Relaxed structures: R-3c NdAlO3(0001) on R-3m B6O(0001)

2 cells of NdAlO3(0001) on 2 of B6O(0001), with [2-1-10] along [11-20]; the film is strained by +1.1% and +1.1% in the plane and −0.4% along its normal. The learned potential PET-MAD placed the film on the substrate, for up to three pairs of terminations. DFT then relaxed up to 6 Å on each side of the interface, with the rest of the substrate held and the rest of the film rigid, and the same atoms of each slab alone.

The interface (18 Al, 96 B, 18 Nd and 70 O atoms), relaxed in r2SCAN+rVV10:
202
Lattice="5.3727 0 0 0 9.3058 0 0 0 50.4" pbc="T T F"
B 1.869 1.081 7.392
B 3.5 1.081 7.391
B 2.687 2.494 7.393
B 0.814 5.734 7.391
B 4.556 5.734 7.392
B 0.001 7.147 7.393
O 0.001 3.103 8.137
O 2.687 7.756 8.137
B 4.118 2.378 8.345
B 0 4.554 8.346
B 1.431 7.031 8.345
B 2.687 9.207 8.346
B 1.258 2.377 8.35
B 3.945 7.03 8.35
B 1.258 0.728 9.007
B 4.118 0.726 9.004
B 2.686 3.203 9.007
B 1.432 5.379 9.004
B 3.944 5.381 9.007
B 0 7.856 9.007
O 0 0.001 9.297
O 2.687 4.654 9.297
B 2.688 0.533 10.039
B 1.805 2.062 10.039
B 3.569 2.062 10.038
B 0.001 5.186 10.039
B 0.882 6.715 10.038
B 4.491 6.714 10.039
B 0.89 2.588 11.347
B 4.483 2.588 11.347
B 0 4.13 11.347
B 1.796 7.241 11.347
B 3.576 7.241 11.347
B 2.686 8.783 11.347
O 0 0 12.178
O 2.686 4.653 12.178
B 0 1.472 12.405
B 1.412 3.917 12.405
B 3.961 3.917 12.405
B 2.686 6.125 12.405
B 1.275 8.57 12.405
B 4.098 8.57 12.405
B 2.686 0.079 13.051
B 1.412 2.287 13.051
B 3.961 2.287 13.051
B 0 4.732 13.051
B 1.275 6.94 13.051
B 4.098 6.94 13.051
O 2.686 1.551 13.278
O 0 6.204 13.278
B 0 2.074 14.109
B 0.89 3.616 14.109
B 4.483 3.616 14.109
B 2.686 6.727 14.109
B 1.796 8.269 14.109
B 3.576 8.269 14.109
B 0 1.028 15.433
B 1.796 4.139 15.433
B 3.576 4.139 15.433
B 2.686 5.681 15.433
B 0.89 8.792 15.433
B 4.483 8.792 15.433
O 2.686 1.551 16.264
O 0 6.204 16.264
B 1.412 0.815 16.491
B 3.961 0.815 16.491
B 2.686 3.023 16.491
B 1.275 5.468 16.491
B 4.098 5.468 16.491
B 0 7.676 16.491
B 0 1.63 17.137
B 1.275 3.838 17.137
B 4.098 3.838 17.137
B 2.686 6.283 17.137
B 1.412 8.491 17.137
B 3.961 8.491 17.137
O 0 3.102 17.364
O 2.686 7.755 17.364
B 0.894 0.512 18.193
B 4.491 0.514 18.181
B 2.684 3.631 18.183
B 1.79 5.164 18.211
B 3.575 5.162 18.204
B 5.371 8.269 18.2
B 1.826 1.056 19.496
B 3.587 1.062 19.477
B 2.701 2.601 19.502
B 5.351 7.198 19.523
B 0.878 5.671 19.564
B 4.467 5.664 19.553
O 0.023 3.115 20.328
O 2.667 7.744 20.329
B 4.114 2.397 20.541
B 2.714 9.211 20.534
B 1.294 2.391 20.563
B 1.396 7.003 20.595
B 3.93 6.988 20.601
B 5.361 4.571 20.652
B 1.327 0.738 21.144
B 4.117 0.781 21.135
B 2.718 3.205 21.217
B 5.33 7.784 21.185
O 0.027 0 21.315
B 1.391 5.377 21.3
B 3.944 5.39 21.299
O 2.67 4.652 21.486
B 2.776 0.572 22.235
B 3.659 2.112 22.238
B 1.867 2.068 22.258
B 0.802 6.705 22.325
B 4.404 6.737 22.339
B 5.332 5.128 22.413
O 1.178 2.223 23.467
O 1.282 7.287 23.5
O 2.876 9.305 23.511
Nd 5.355 0.058 23.735
Al 5.287 3.35 24.183
Al 2.701 7.763 24.482
O 4.031 4.055 25.341
O 5.004 1.597 25.442
Nd 0.005 6.119 25.404
Nd 2.602 1.778 25.506
O 1.238 3.833 25.502
O 4.203 8.272 25.472
O 2.462 6.34 25.552
O 1.483 8.853 25.569
Al 2.64 4.74 26.431
Al 5.33 0.064 26.635
O 3.957 5.634 27.548
O 3.824 0.617 27.586
O 1.133 1.11 27.618
O 2.856 3.174 27.562
Nd 5.311 3.229 27.583
O 1.249 5.336 27.623
Nd 2.652 7.766 27.627
O 0.197 7.859 27.677
Al 2.627 1.621 28.678
Al 5.342 6.276 28.672
Nd 5.319 0.072 29.748
O 4.077 2.229 29.747
O 1.349 2.54 29.745
Nd 2.633 4.725 29.748
O 1.391 6.882 29.747
O 4.035 7.193 29.745
O 2.485 0.094 29.752
O 5.171 4.747 29.752
Al 5.324 3.17 30.817
Al 2.638 7.822 30.817
O 0.106 1.592 31.883
Nd 2.639 1.613 31.885
O 3.927 3.798 31.89
O 1.2 4.11 31.884
O 2.793 6.245 31.883
Nd 5.326 6.266 31.885
O 1.241 8.451 31.89
O 3.887 8.763 31.884
Al 5.324 0.067 32.955
Al 2.638 4.72 32.955
O 1.391 0.678 34.022
O 4.035 0.989 34.02
O 2.485 3.196 34.027
Nd 5.319 3.174 34.022
O 4.077 5.331 34.022
O 1.349 5.642 34.02
Nd 2.633 7.827 34.022
O 5.171 7.849 34.027
Al 2.638 1.619 35.092
Al 5.324 6.271 35.092
O 2.793 0.041 36.157
Nd 5.326 0.062 36.16
O 1.241 2.247 36.164
O 3.887 2.559 36.158
O 0.106 4.694 36.157
Nd 2.639 4.715 36.16
O 3.927 6.9 36.164
O 1.2 7.212 36.158
Al 5.349 3.168 37.255
Al 2.641 7.817 37.265
Nd 2.644 1.562 38.281
O 1.465 3.741 38.27
O 2.513 6.266 38.288
Nd 5.311 6.331 38.328
O 4.048 8.509 38.346
O 5.163 1.622 38.376
O 4.144 4.103 38.373
O 1.362 8.712 38.389
Al 2.67 4.735 39.366
Al 5.303 0.051 39.569
O 1.161 5.272 40.284
Nd 5.337 3.206 40.443
O 2.836 3.219 40.488
O 3.838 5.698 40.539
O 0.034 7.742 40.532
Nd 2.615 7.787 40.543
O 3.868 0.719 40.621
O 1.216 1.02 40.556
Al 2.614 1.674 41.41
Al 0.193 6.173 41.511
O 1.705 6.734 42.389
O 5.117 4.732 42.52
Nd 2.771 4.616 42.676
O 2.516 2.388 42.947

The strained slab of R-3c NdAlO3(0001) alone (18 Al, 18 Nd and 54 O atoms), relaxed in r2SCAN+rVV10:
90
Lattice="5.3727 0 0 0 9.3058 0 0 0 33.6" pbc="T T F"
O 0.254 2.312 6.904
Nd 5.167 0.134 7.2
O 2.873 0.084 7.347
O 0.89 7.381 7.436
Al 2.392 7.922 8.303
Al 0.012 3.083 8.391
O 4.182 4.138 9.166
O 5.022 1.566 9.33
O 1.425 3.669 9.287
Nd 0.002 6.299 9.296
O 2.483 6.345 9.302
O 4.143 8.314 9.286
Nd 2.621 1.553 9.38
O 1.448 8.854 9.53
Al 2.682 4.717 10.225
Al 5.289 0.043 10.432
O 3.789 0.598 11.416
O 2.898 3.159 11.407
O 1.212 5.316 11.395
O 3.893 5.622 11.438
O 1.091 1.095 11.505
Nd 5.33 3.222 11.499
Nd 2.657 7.736 11.454
O 0.153 7.821 11.501
Al 2.628 1.607 12.518
Al 5.333 6.265 12.513
O 2.5 0.082 13.596
Nd 5.335 0.06 13.592
O 4.092 2.217 13.591
O 1.364 2.527 13.589
Nd 2.648 4.713 13.592
O 5.187 4.735 13.596
O 1.406 6.87 13.591
O 4.051 7.18 13.589
Al 5.34 3.157 14.661
Al 2.654 7.81 14.661
O 0.122 1.58 15.727
Nd 2.655 1.601 15.729
O 3.942 3.786 15.734
O 1.216 4.098 15.728
O 2.808 6.233 15.727
Nd 5.341 6.254 15.729
O 1.256 8.439 15.734
O 3.902 8.751 15.728
Al 5.339 0.055 16.799
Al 2.653 4.707 16.799
O 1.406 0.666 17.866
O 4.051 0.977 17.864
O 2.5 3.184 17.871
Nd 5.335 3.162 17.867
O 4.092 5.319 17.866
O 1.364 5.63 17.864
Nd 2.648 7.815 17.867
O 5.187 7.837 17.871
Al 2.654 1.606 18.936
Al 5.34 6.259 18.936
O 2.808 0.029 20.002
Nd 5.341 0.05 20.004
O 1.256 2.235 20.008
O 3.902 2.547 20.003
O 0.122 4.682 20.002
Nd 2.655 4.703 20.004
O 3.942 6.888 20.008
O 1.216 7.2 20.003
Al 5.365 3.156 21.099
Al 2.656 7.805 21.109
Nd 2.659 1.55 22.125
O 1.48 3.729 22.115
O 2.528 6.254 22.132
O 5.178 1.609 22.22
O 4.159 4.09 22.217
Nd 5.327 6.319 22.172
O 4.064 8.497 22.19
O 1.377 8.7 22.233
Al 2.685 4.722 23.21
Al 5.319 0.039 23.413
O 1.176 5.26 24.128
O 2.851 3.207 24.333
Nd 5.353 3.194 24.287
O 1.231 1.008 24.401
O 3.853 5.686 24.383
O 0.05 7.73 24.376
Nd 2.63 7.775 24.387
O 3.883 0.706 24.465
Al 2.629 1.662 25.254
Al 0.208 6.16 25.355
O 1.72 6.722 26.233
O 5.132 4.72 26.364
Nd 2.787 4.604 26.52
O 2.531 2.376 26.791
